Relaxed structures from a DFT study of these cases:
- an O vacancy with added N near the interface of amorphous Al2O3 on amorphous InGaZnO4
- an O vacancy near the interface of amorphous Al2O3 on amorphous InGaZnO4

They can include metastable forms and reference structures, such as a clean host or a free molecule. Learned potentials proposed many of the starting structures, and made any amorphous part.

A periodic cell (Al52Ga20In20NO157Zn20, charge +3, net moment 2 μB), relaxed in r2SCAN:
270
Lattice="11 0 0 0 11 0 0 0 25.6374" pbc="T T T"
O 7.564 9.505 0.237
Ga 8.3 3.742 0.3
O 0.272 9.941 0.255
In 2.579 3.959 0.51
O 5.673 7.208 0.627
Zn 6.962 0.276 0.734
Zn 3.566 0.537 0.686
O 8.98 5.327 1.039
In 9.4 9.113 1.036
Ga 5.693 5.326 1.055
In 3.578 7.531 1.1
O 5.866 3.265 1.181
In 10.948 6.165 1.155
O 1.403 7.74 1.159
O 3.843 5.391 1.379
O 9.068 2.673 1.642
Zn 10.964 2.932 1.649
O 3.124 2.196 1.684
O 3.27 9.9 1.716
O 0.406 1.002 1.763
Zn 1.403 9.649 1.87
O 0.914 4.506 2.183
O 5.765 0.299 2.4
O 8.704 10.647 2.448
Ga 5.675 2.139 2.547
O 9.567 7.559 2.515
O 6.374 5.645 2.848
Zn 8.392 5.829 2.844
Ga 10.281 0.366 3.041
O 4.277 7.769 3.121
Ga 2.797 2.047 3.462
Zn 8.764 2.932 3.514
O 0.268 9.752 3.485
In 4.169 9.95 3.589
O 0.952 6.75 3.733
O 7.055 2.134 3.821
O 4.537 2.747 3.898
Zn 4.902 4.781 3.882
Ga 1.263 4.913 3.975
Ga 10.606 7.991 3.979
In 7.305 10.971 4.117
O 9.275 4.625 4.218
Zn 2.788 7.162 4.204
O 1.575 3.047 4.334
In 5.994 7.422 4.312
O 2.83 0.479 4.454
O 10.002 1.484 4.48
O 3.136 5.247 4.56
O 5.899 9.52 4.632
O 7.882 7.051 5.025
Zn 1.39 10.145 5.045
O 2.821 8.87 5.103
Ga 5.786 2.548 5.43
O 6.127 4.374 5.454
O 8.594 10.063 5.532
Zn 0.109 2.909 5.61
O 10.586 8.162 5.789
O 0.78 4.899 5.913
In 8.185 5.14 5.881
O 6.833 1.169 6.101
O 5.024 6.906 6.147
In 9.641 0.535 6.449
In 2.744 4.089 6.354
O 4.212 2.403 6.535
Zn 2.841 0.964 6.576
Zn 0.226 6.539 6.721
In 8.618 8.263 6.661
O 0.622 10.733 6.724
In 3.75 8.314 6.884
O 9.768 2.591 7.02
O 1.526 2.446 7.093
O 4.132 10.475 7.18
Zn 5.547 5.443 7.356
O 9.346 6.32 7.406
O 1.658 7.702 7.613
In 6.321 10.85 7.605
O 7.343 4.52 7.713
O 7.023 8.887 7.891
Ga 0.693 9.289 7.877
O 3.921 4.535 8.017
In 7.972 2.606 8.177
O 8.388 0.485 8.28
Ga 4.317 2.728 8.476
O 6.038 1.92 8.621
In 0.209 2.946 8.705
O 10.025 9.037 8.695
Zn 8.454 5.494 9.014
O 4.066 8.401 8.974
Ga 3.73 10.346 9.03
O 3.277 1.246 9.171
O 5.872 6.123 9.309
O 1.852 9.865 9.269
O 9.265 3.651 9.559
Zn 2.238 7.643 9.581
In 6.152 8.162 9.626
O 5.503 10.414 9.8
O 10.74 1.266 9.938
O 1.634 3.801 9.945
In 9.265 10.815 10.038
Zn 1.52 0.555 10.11
Ga 9.947 7.833 10.185
O 4.552 3.378 10.345
O 8.316 6.944 10.311
Zn 5.955 1.413 10.427
Ga 4.709 5.235 10.415
O 0.503 6.921 10.366
O 3.222 6.396 10.749
Ga 2.873 2.911 11.092
O 7.904 1.075 11.242
O 9.743 9.297 11.37
In 9.345 2.725 11.514
In 1.233 5.305 11.508
O 2.197 1.324 11.726
O 3.181 9.207 11.78
Zn 4.699 10.34 11.814
Zn 7.538 6.096 12.013
Ga 4.184 7.496 11.974
O 5.79 8.554 11.963
O 5.426 5.862 12.118
O 5.339 1.059 12.18
O 10.919 3.775 12.198
O 2.841 4.172 12.411
O 8.014 4.246 12.379
Ga 6.985 0.911 12.931
O 10.152 1.177 12.94
Ga 1.013 1.245 13.122
O 8.273 7.665 13.227
Ga 9.796 8.843 13.161
O 0.566 8.206 13.421
Ga 2.232 9.117 13.365
Zn 3.944 5.21 13.464
O 3.308 7.235 13.544
O 0.816 5.544 13.673
Ga 6.682 8.469 13.679
Al 0.156 3.963 13.954
O 6.688 10.339 14.037
O 1.522 10.732 14.002
O 7.673 2.111 14.117
Al 8.023 3.892 14.083
O 1.12 2.564 14.36
O 4.287 1.101 14.569
O 9.562 9.884 14.635
Al 0.715 6.93 14.659
O 9.607 3.792 14.84
O 7.435 5.396 14.935
In 9.486 1.012 14.958
O 3.165 9.213 15.061
O 5.8 7.634 15.162
N 5.15 1.378 15.411
O 4.194 5.673 15.351
Al 3.694 7.517 15.368
O 10.238 7.173 15.557
Al 2.04 10.424 15.741
Al 6.409 10.908 15.723
Al 5.883 5.732 15.825
O 2.03 6.788 15.788
O 3.084 3.456 15.894
Al 8.656 6.441 15.965
Al 1.448 2.535 16.148
Al 9.909 8.915 16.108
Al 2.417 5.074 16.188
O 0.714 4.281 16.262
O 8.246 8.195 16.329
O 7.981 0.27 16.353
O 2.28 1.014 16.381
O 0.54 9.625 16.407
O 10.628 1.893 16.515
Al 4.545 2.888 16.603
Al 9.935 3.609 16.717
O 5.831 4.085 16.684
O 5.604 9.734 16.726
Al 6.594 8.216 16.933
O 8.946 5.125 17.119
O 8.132 2.773 17.241
O 6.7 6.389 17.31
O 4.036 7.667 17.296
Al 7.355 4.287 17.606
O 2.8 10.138 17.669
Al 7.954 1.16 17.888
O 2.612 5.234 17.933
Al 4.287 9.319 17.865
O 4.309 1.996 18.045
O 1.583 2.594 18.138
Al 1.041 9.573 18.132
Al 2.648 1.047 18.229
Al 2.819 6.903 18.402
O 10.326 3.51 18.55
O 1.432 7.939 18.601
O 10.231 9.087 18.567
O 6.489 0.522 18.653
Al 10.935 1.807 18.734
Al 1.198 4.328 18.673
O 6.787 8.495 18.699
O 9.387 0.821 18.83
O 0.939 0.212 18.856
O 0.136 5.747 18.873
Al 7.247 6.776 19.15
O 7.506 4.736 19.305
Al 9.493 5.041 19.275
O 8.977 6.824 19.334
Al 10.734 7.425 19.296
Al 5.141 1.486 19.557
O 4.606 9.332 19.644
Al 9.523 10.281 19.691
Al 6.419 9.949 19.835
O 3.384 0.827 19.938
O 3.515 6.759 20.014
O 5.992 6.376 20.338
O 1.889 4.283 20.388
O 0.491 1.917 20.502
O 6.033 2.796 20.48
O 8.033 10.169 20.529
Al 1.011 0.199 20.767
Al 6.179 4.617 20.806
Al 4.907 7.75 20.797
O 2.064 9.737 20.847
O 5.631 0.335 20.927
O 9.808 4.712 20.988
O 0.133 7.456 21.024
Al 3.772 10.386 21.019
Al 2.986 5.488 21.112
O 10.482 10.365 21.116
Al 1.33 3.023 21.517
O 6.267 8.764 21.47
O 4.413 4.564 21.651
Al 1.672 8.182 21.795
Al 6.64 1.662 21.85
Al 0.102 5.784 21.87
O 3.669 8.361 22.013
O 1.883 6.325 22.207
Al 7.633 9.629 22.171
O 8.292 2.355 22.266
O 7.212 4.869 22.309
Al 8.889 4.202 22.424
O 2.718 2.463 22.521
O 1.037 0.459 22.571
O 0.495 4.016 22.676
O 3.899 10.958 22.799
Al 4.167 3.369 22.938
Al 10.635 10.248 22.908
O 9.094 9.088 23.027
O 7.047 0.124 23.051
O 9.816 5.941 23.135
O 5.627 2.385 23.154
Al 2.499 0.87 23.34
O 0.79 8.862 23.298
O 5.044 6.499 23.531
Al 4.166 7.971 23.648
Al 6.585 5.789 23.699
Al 9.297 7.466 23.789
Al 5.39 10.88 23.773
Al 8.714 1.715 23.882
O 10.025 0.551 24.212
O 9.338 3.543 24.218
O 7.594 7.181 24.212
O 5.387 9.168 24.259
Al 0.115 3.973 24.36
O 4.073 3.498 24.706
O 2.86 8.101 24.801
O 2.161 0.558 25
Al 5.732 2.675 25.037
Al 1.065 8.418 25.032
O 6.681 4.628 25.084
O 7.521 1.98 25.201
O 1.026 5.188 25.229
Al 6.566 8.247 25.202
O 5.225 0.837 25.28
O 10.286 7.684 25.253
O 0.614 2.616 25.379
Al 0.455 0.777 25.519

A periodic cell (Al52Ga20In20NO157Zn20, charge -1), relaxed in r2SCAN:
270
Lattice="11 0 0 0 11 0 0 0 25.6374" pbc="T T T"
Ga 8.302 3.738 0.329
O 7.604 9.477 0.253
O 0.304 9.919 0.262
In 2.586 3.942 0.496
Zn 6.922 0.241 0.648
Zn 3.603 0.521 0.693
O 5.738 7.174 0.673
Ga 5.715 5.29 1.099
O 8.988 5.313 1.095
In 3.603 7.502 1.087
O 1.41 7.708 1.134
In 9.44 9.089 1.1
O 5.9 3.222 1.192
In 10.966 6.136 1.164
O 3.858 5.379 1.317
O 3.116 2.199 1.62
O 9.081 2.645 1.624
O 3.388 9.767 1.567
Zn 10.981 2.881 1.655
O 0.428 0.968 1.766
Zn 1.516 9.631 1.843
O 0.94 4.455 2.171
O 5.769 0.28 2.259
Ga 5.85 2.079 2.577
O 9.691 7.507 2.55
O 8.867 10.539 2.575
O 6.43 5.533 2.885
Zn 8.483 5.771 2.965
O 4.373 7.685 3.091
Ga 10.444 0.283 3.152
Ga 2.898 1.996 3.414
In 4.389 9.868 3.437
Zn 8.877 2.809 3.541
O 0.47 9.693 3.502
O 1.14 6.699 3.69
O 7.193 1.985 3.842
O 4.644 2.65 3.888
Ga 1.385 4.848 3.949
Zn 5.049 4.659 4.015
Ga 10.807 7.94 3.97
O 2.975 0.312 4.082
O 1.683 2.968 4.337
O 9.344 4.505 4.258
Zn 2.956 7.097 4.287
In 6.103 7.308 4.313
In 7.543 10.894 4.299
O 6.154 9.376 4.397
O 10.122 1.436 4.535
O 3.248 5.156 4.547
O 7.983 6.879 5.049
Zn 1.706 10.148 5.001
O 3.072 8.811 5.135
Ga 5.724 2.344 5.524
Zn 0.103 2.881 5.611
O 6.211 4.146 5.555
O 8.89 10.094 5.697
O 0.845 4.841 5.838
O 10.723 8.062 5.763
O 6.604 0.838 6.015
In 8.295 4.95 5.982
O 5.11 6.767 6.123
In 2.786 3.962 6.312
O 4.116 2.243 6.546
Zn 0.331 6.458 6.715
In 8.752 8.207 6.678
O 0.959 10.674 6.704
In 9.907 0.495 6.834
O 9.684 2.624 7.039
In 3.954 8.248 6.954
Zn 2.738 0.84 7.101
O 1.47 2.478 7.129
Zn 5.639 5.337 7.41
O 9.465 6.211 7.38
O 4.183 10.334 7.381
O 1.823 7.566 7.573
O 7.429 4.438 7.828
O 7.015 8.752 7.802
Ga 0.866 9.167 7.81
In 6.369 10.792 7.777
O 3.955 4.45 7.971
O 8.401 0.377 8.352
O 10.15 8.874 8.435
In 8.053 2.551 8.529
Ga 4.346 2.675 8.512
O 6.025 1.883 8.619
In 0.246 3.053 8.741
Zn 8.598 5.484 9.029
O 10.915 0.985 9.135
O 3.282 1.144 9.085
O 4.189 8.235 9.066
O 5.878 6.03 9.319
O 1.914 9.698 9.307
Ga 3.834 10.124 9.294
O 9.491 3.808 9.649
Zn 2.249 7.513 9.558
In 6.307 8.071 9.647
O 5.639 10.38 9.895
Zn 1.57 0.519 9.959
O 1.656 3.862 10.02
Ga 9.979 7.895 10.032
O 8.317 7.029 10.19
In 9.384 0.166 10.313
O 0.466 6.889 10.345
O 4.499 3.372 10.364
Ga 4.67 5.229 10.415
Zn 6.015 1.446 10.552
O 7.955 1.717 10.597
O 3.154 6.351 10.823
Ga 2.853 2.957 11.181
O 9.706 9.321 11.207
O 2.135 1.333 11.594
In 1.182 5.306 11.611
O 3.39 9.357 11.604
In 9.168 2.965 11.727
O 5.915 8.345 11.856
Zn 7.49 6.311 11.954
Ga 4.222 7.459 11.976
O 5.362 5.851 12.099
Zn 5.103 10.295 12.101
O 10.193 0.997 12.154
O 5.279 1.203 12.238
O 10.97 3.672 12.322
O 8.13 4.608 12.432
O 2.807 4.143 12.566
Ga 0.865 1.243 12.902
Ga 9.767 8.922 13.021
Ga 2.225 9.182 13.045
O 8.265 7.766 13.189
O 0.54 8.295 13.288
Zn 4.376 4.675 13.476
O 3.264 7.647 13.527
O 0.6 5.646 13.647
Ga 5.979 1.847 13.826
O 7.911 2.128 13.76
Ga 6.646 8.381 13.77
O 1.569 10.736 13.816
O 5.941 3.722 13.979
O 5.953 10.034 13.951
Al 0.045 4.021 14.107
Al 7.722 4.07 14.069
O 0.678 2.311 14.363
O 9.517 10.087 14.373
Al 0.593 7.07 14.62
In 9.33 1.149 14.948
O 9.402 3.858 14.869
O 7.404 5.625 15.018
O 5.655 7.631 15.233
O 3.385 9.53 15.228
O 4.091 5.727 15.284
Al 3.66 7.594 15.336
Al 4.967 10.545 15.344
N 5.144 1.312 15.357
O 10.147 7.36 15.531
Al 1.89 10.492 15.588
O 1.968 6.891 15.68
O 3.013 3.428 15.803
Al 5.788 5.733 15.867
O 0.658 4.295 15.963
Al 2.434 5.109 16.027
Al 8.64 6.551 15.974
Al 1.371 2.54 16.096
Al 9.564 9.375 16.059
O 8.097 8.28 16.237
O 2.188 1.011 16.332
O 0.416 9.752 16.323
Al 4.557 2.699 16.371
O 10.562 1.962 16.594
O 8.606 10.913 16.551
Al 9.797 3.628 16.681
O 5.715 4.109 16.757
Al 6.495 8.297 16.941
O 5.457 9.749 16.855
O 8.058 2.707 17.152
O 8.858 5.164 17.156
O 3.876 7.682 17.298
O 6.563 6.471 17.375
Al 7.263 4.225 17.598
Al 7.972 1.029 17.769
O 2.447 5.263 17.807
O 2.7 10.204 17.789
Al 4.132 9.302 17.921
O 4.241 1.998 17.975
O 1.527 2.644 18.085
Al 0.922 9.644 18.054
Al 2.606 1.089 18.183
Al 2.661 6.907 18.342
O 10.295 3.593 18.506
O 1.321 8.003 18.546
O 6.505 0.533 18.639
O 10.163 9.174 18.621
Al 10.86 1.856 18.671
Al 1.143 4.352 18.676
O 6.761 8.547 18.724
O 0.83 0.26 18.85
O 0.104 5.801 18.922
O 9.293 0.967 18.959
Al 7.172 6.811 19.102
Al 9.431 5.094 19.223
O 7.455 4.727 19.295
O 8.911 6.861 19.319
Al 10.659 7.504 19.284
Al 5.128 1.533 19.453
O 4.555 9.35 19.678
Al 9.485 10.39 19.716
Al 6.397 10.004 19.782
O 3.315 0.917 19.933
O 3.433 6.77 19.94
O 5.944 6.401 20.333
O 1.886 4.285 20.361
O 0.467 1.966 20.476
O 5.992 2.819 20.457
O 7.991 10.181 20.543
Al 0.984 0.242 20.739
Al 6.162 4.639 20.773
Al 4.85 7.781 20.758
O 5.572 0.372 20.874
O 2.065 9.781 20.881
O 9.756 4.745 20.952
O 0.091 7.514 21.018
Al 3.754 10.5 20.959
Al 2.953 5.515 21.074
O 10.452 10.42 21.14
Al 1.327 3.033 21.5
O 6.2 8.773 21.509
O 4.382 4.606 21.639
Al 6.608 1.674 21.813
Al 0.046 5.815 21.814
Al 1.658 8.198 21.787
O 3.613 8.232 22.028
O 1.813 6.306 22.167
Al 7.597 9.613 22.156
O 8.277 2.351 22.259
O 7.196 4.872 22.297
Al 8.878 4.201 22.398
O 2.713 2.49 22.53
O 1.022 0.504 22.566
O 0.435 3.997 22.646
O 3.878 10.942 22.77
Al 4.168 3.403 22.924
Al 10.626 10.268 22.907
O 6.993 0.111 23.014
O 9.068 9.093 23.023
O 5.635 2.433 23.124
O 9.794 5.957 23.111
Al 2.494 0.881 23.333
O 0.776 8.877 23.301
O 5.039 6.437 23.628
Al 4.163 7.909 23.649
Al 6.596 5.763 23.718
Al 5.362 10.823 23.738
Al 9.292 7.479 23.786
Al 8.722 1.73 23.877
O 10.014 0.542 24.217
O 9.324 3.546 24.216
O 7.594 7.167 24.211
Al 0.108 3.943 24.341
O 5.377 9.126 24.281
O 4.086 3.498 24.695
O 2.845 8.043 24.776
O 2.176 0.546 24.993
Al 5.737 2.662 25.019
Al 1.064 8.398 25.029
O 6.708 4.599 25.097
O 5.207 0.829 25.2
O 7.518 1.95 25.182
O 1.015 5.155 25.215
Al 6.582 8.222 25.226
O 10.279 7.675 25.253
O 0.596 2.584 25.359
Al 0.47 0.75 25.53

A periodic cell (Al52Ga20In20NO157Zn20, charge -1), relaxed in r2SCAN:
270
Lattice="11 0 0 0 11 0 0 0 25.6374" pbc="T T T"
O 7.599 9.474 0.245
Ga 8.301 3.733 0.331
O 0.295 9.912 0.257
In 2.581 3.94 0.506
Zn 6.918 0.235 0.658
Zn 3.574 0.526 0.688
O 5.731 7.177 0.668
Ga 5.71 5.291 1.095
O 8.986 5.309 1.099
In 3.599 7.505 1.085
O 1.407 7.707 1.128
In 9.435 9.082 1.09
O 5.878 3.213 1.19
In 10.965 6.13 1.165
O 3.854 5.381 1.314
O 3.102 2.193 1.635
O 9.082 2.642 1.626
O 3.379 9.779 1.576
Zn 10.985 2.875 1.659
O 0.418 0.957 1.764
Zn 1.505 9.629 1.844
O 0.944 4.451 2.177
O 5.804 0.27 2.301
O 9.693 7.506 2.541
Ga 5.848 2.082 2.583
O 8.861 10.54 2.558
O 6.427 5.534 2.876
Zn 8.481 5.774 2.971
O 4.363 7.685 3.089
Ga 10.434 0.276 3.154
Ga 2.892 1.999 3.434
Zn 8.892 2.816 3.546
O 0.467 9.693 3.507
In 4.357 9.865 3.459
O 1.139 6.694 3.686
O 7.199 2.012 3.838
O 4.643 2.649 3.897
Zn 5.047 4.662 4.008
Ga 1.381 4.846 3.964
Ga 10.806 7.935 3.965
O 2.958 0.319 4.113
O 1.67 2.972 4.349
O 9.369 4.511 4.259
Zn 2.955 7.091 4.296
In 6.099 7.312 4.308
In 7.503 10.897 4.251
O 6.12 9.38 4.427
O 10.131 1.429 4.546
O 3.249 5.151 4.555
O 7.985 6.875 5.028
Zn 1.684 10.145 5.032
O 3.053 8.81 5.137
Ga 5.743 2.371 5.531
O 6.223 4.173 5.543
Zn 0.136 2.889 5.649
O 8.855 10.079 5.647
O 10.72 8.068 5.754
O 0.868 4.864 5.867
O 6.646 0.871 6.007
In 8.316 4.959 5.981
O 5.094 6.781 6.11
In 2.808 3.998 6.356
O 4.149 2.282 6.572
In 9.87 0.497 6.748
Zn 0.346 6.49 6.736
In 8.761 8.208 6.668
O 0.936 10.701 6.731
In 3.961 8.27 6.959
Zn 2.764 0.878 7.107
O 9.728 2.615 7.058
O 1.506 2.495 7.164
O 4.195 10.364 7.338
Zn 5.671 5.366 7.387
O 9.469 6.226 7.382
O 1.831 7.615 7.59
In 6.432 10.797 7.745
O 7.447 4.429 7.817
O 7.038 8.755 7.781
Ga 0.885 9.221 7.87
O 4.001 4.481 7.998
O 8.468 0.385 8.353
In 8.082 2.55 8.545
Ga 4.403 2.697 8.545
O 10.171 8.887 8.46
O 6.066 1.879 8.64
In 0.264 3.049 8.786
Zn 8.579 5.506 9.032
O 3.338 1.145 9.105
O 4.221 8.292 9.079
Ga 3.904 10.185 9.246
O 10.972 1.028 9.31
O 5.922 6.092 9.268
O 1.974 9.717 9.35
Zn 2.264 7.552 9.574
O 9.484 3.823 9.656
In 6.335 8.133 9.666
O 5.72 10.38 9.827
Zn 1.648 0.512 10.041
O 1.69 3.89 10.018
Ga 10 7.912 10.054
O 8.328 7.073 10.189
Ga 4.694 5.278 10.345
In 9.419 0.179 10.377
O 4.524 3.414 10.37
O 0.482 6.903 10.361
Zn 6.057 1.309 10.562
O 7.981 1.694 10.618
O 3.194 6.386 10.782
Ga 2.886 2.996 11.2
O 9.766 9.338 11.247
O 2.159 1.384 11.643
In 1.197 5.314 11.609
In 9.151 2.985 11.747
O 3.448 9.379 11.825
Zn 7.502 6.351 11.941
O 5.429 5.917 12.008
Ga 4.245 7.513 11.966
O 5.944 8.44 11.951
O 5.251 1.236 12.246
O 10.983 3.636 12.299
O 10.122 0.971 12.387
O 8.186 4.675 12.431
Zn 5.058 10.348 12.456
O 2.822 4.2 12.563
Ga 0.887 1.244 12.946
Ga 9.82 8.929 13.054
O 8.342 7.75 13.217
Ga 2.312 9.13 13.295
Zn 4.363 4.861 13.427
O 0.565 8.278 13.382
O 3.266 7.372 13.494
O 0.566 5.612 13.631
O 7.867 2.222 13.674
Ga 5.918 2.027 13.777
Ga 6.717 8.395 13.785
O 5.933 3.885 13.948
O 1.512 10.755 13.857
Al 7.748 4.115 14.048
Al 0.046 3.996 14.098
O 6.317 10.135 14.063
O 0.774 2.373 14.358
O 9.532 9.999 14.515
Al 0.65 6.995 14.623
In 9.273 1.107 14.802
O 9.408 3.845 14.869
O 7.462 5.617 15.057
O 3.082 9.239 15.104
O 5.723 7.594 15.227
O 4.109 5.694 15.328
Al 3.637 7.513 15.316
N 5.293 1.434 15.385
O 10.207 7.275 15.578
Al 1.916 10.462 15.604
O 1.965 6.777 15.728
Al 6.177 10.932 15.661
O 3.021 3.393 15.826
Al 5.811 5.702 15.829
O 0.648 4.262 16.017
Al 8.659 6.508 16.041
Al 9.809 9.025 15.997
Al 1.37 2.515 16.081
Al 2.445 5.048 16.071
O 7.879 0.243 16.243
O 2.178 0.99 16.336
O 8.188 8.266 16.332
Al 4.577 2.729 16.406
O 0.442 9.693 16.366
O 10.483 1.888 16.524
Al 9.774 3.588 16.683
O 5.704 4.139 16.793
O 5.541 9.727 16.803
Al 6.525 8.228 16.942
O 8.047 2.825 17.239
O 8.917 5.173 17.21
O 3.934 7.67 17.288
O 6.641 6.414 17.386
Al 7.246 4.341 17.623
O 2.721 10.179 17.74
Al 7.868 1.156 17.759
O 2.484 5.222 17.848
Al 4.181 9.32 17.834
O 4.228 2 17.989
O 1.501 2.6 18.067
Al 0.968 9.602 18.079
Al 2.607 1.071 18.159
Al 2.712 6.885 18.328
O 10.296 3.54 18.509
O 6.454 0.551 18.65
Al 10.85 1.806 18.636
O 1.354 7.96 18.557
O 10.184 9.117 18.601
Al 1.142 4.314 18.664
O 6.763 8.519 18.729
O 0.839 0.222 18.839
O 9.282 0.845 18.783
O 0.112 5.762 18.924
Al 9.443 5.063 19.224
Al 7.199 6.804 19.155
O 7.458 4.751 19.34
Al 10.685 7.461 19.292
O 8.935 6.847 19.357
Al 5.088 1.537 19.481
O 4.55 9.351 19.635
Al 9.468 10.332 19.672
Al 6.373 9.994 19.783
O 3.289 0.897 19.93
O 3.447 6.748 19.942
O 1.88 4.247 20.358
O 5.944 6.401 20.358
O 0.43 1.935 20.457
O 5.983 2.814 20.468
O 7.978 10.197 20.524
Al 0.974 0.218 20.719
Al 4.839 7.777 20.737
Al 6.156 4.635 20.79
O 5.548 0.366 20.886
O 2.051 9.755 20.862
Al 3.741 10.474 20.95
O 9.763 4.715 20.956
O 0.099 7.489 21.024
Al 2.949 5.485 21.062
O 10.433 10.401 21.105
Al 1.301 2.999 21.488
O 6.19 8.785 21.479
O 4.377 4.587 21.646
Al 6.594 1.665 21.819
Al 0.053 5.788 21.818
Al 1.659 8.178 21.783
O 3.613 8.239 22.016
Al 7.588 9.617 22.141
O 1.823 6.284 22.164
O 8.265 2.341 22.259
O 7.191 4.861 22.31
Al 8.872 4.191 22.4
O 1.007 0.485 22.543
O 2.698 2.467 22.52
O 0.436 3.975 22.648
O 3.862 10.923 22.769
Al 4.149 3.383 22.927
Al 10.612 10.253 22.882
O 6.985 0.105 23.013
O 9.058 9.081 23
O 5.618 2.412 23.133
O 9.794 5.943 23.108
Al 2.476 0.861 23.32
O 0.768 8.867 23.29
O 5.034 6.435 23.626
Al 4.158 7.907 23.64
Al 6.588 5.757 23.724
Al 5.349 10.821 23.737
Al 9.289 7.469 23.775
Al 8.71 1.719 23.877
O 10.005 0.529 24.203
O 9.316 3.536 24.215
O 7.591 7.162 24.206
Al 0.102 3.93 24.342
O 5.376 9.121 24.267
O 4.071 3.483 24.697
O 2.841 8.047 24.769
O 2.157 0.537 24.982
Al 5.723 2.649 25.027
Al 1.057 8.395 25.022
O 6.702 4.598 25.105
O 5.197 0.814 25.214
O 7.509 1.943 25.186
O 1.008 5.144 25.216
O 10.275 7.668 25.243
Al 6.578 8.22 25.218
O 0.583 2.572 25.361
Al 0.453 0.741 25.526
